Relaxed structures: P-6m2 MoP(10-10) on P63mc GaN(10-10)

5 cells of MoP(10-10) on 3 of GaN(10-10), with [1-210] along [1-210]; the film is strained by −1.5% and −2.2% in the plane and +1.3% along its normal. The learned potential PET-MAD placed the film on the substrate, for up to three pairs of terminations. DFT then relaxed up to 6 Å on each side of the interface, with the rest of the substrate held and the rest of the film rigid, and the same atoms of each slab alone.

The strained slab of P-6m2 MoP(10-10) alone (25 Mo and 25 P atoms), relaxed in r2SCAN+rVV10:
50
Lattice="3.1824 0 0 0 15.5482 0 0 0 25.6" pbc="T T F"
P 1.593 2.532 6.645
P 1.593 5.642 6.646
P 1.593 8.751 6.645
P 1.593 11.861 6.645
P 1.593 14.971 6.645
Mo 0.002 0.977 7.731
Mo 0.002 4.087 7.731
Mo 0.002 7.196 7.731
Mo 0.002 10.306 7.731
Mo 0.002 13.416 7.731
P 0.002 2.532 9.564
P 0.002 5.642 9.564
P 0.002 8.751 9.564
P 0.002 11.861 9.564
P 0.002 14.971 9.564
Mo 1.593 0.977 10.531
Mo 1.593 4.087 10.531
Mo 1.593 7.196 10.531
Mo 1.593 10.306 10.531
Mo 1.593 13.416 10.531
P 1.593 2.532 12.405
P 1.593 5.641 12.405
P 1.593 8.751 12.405
P 1.593 11.861 12.405
P 1.593 14.97 12.405
Mo 0.001 0.979 13.362
Mo 0.001 4.088 13.362
Mo 0.001 7.198 13.362
Mo 0.001 10.308 13.362
Mo 0.001 13.417 13.362
P 0.002 2.534 15.235
P 0.002 5.644 15.235
P 0.002 8.754 15.235
P 0.002 11.864 15.235
P 0.002 14.973 15.235
Mo 1.593 0.982 16.189
Mo 1.593 4.091 16.189
Mo 1.593 7.201 16.189
Mo 1.593 10.311 16.189
Mo 1.593 13.42 16.189
P 1.593 2.536 18.093
P 1.593 5.646 18.093
P 1.593 8.756 18.093
P 1.593 11.865 18.093
P 1.593 14.975 18.093
Mo 0.001 0.983 18.849
Mo 0.001 4.093 18.849
Mo 0.001 7.202 18.849
Mo 0.001 10.312 18.849
Mo 0.001 13.422 18.849
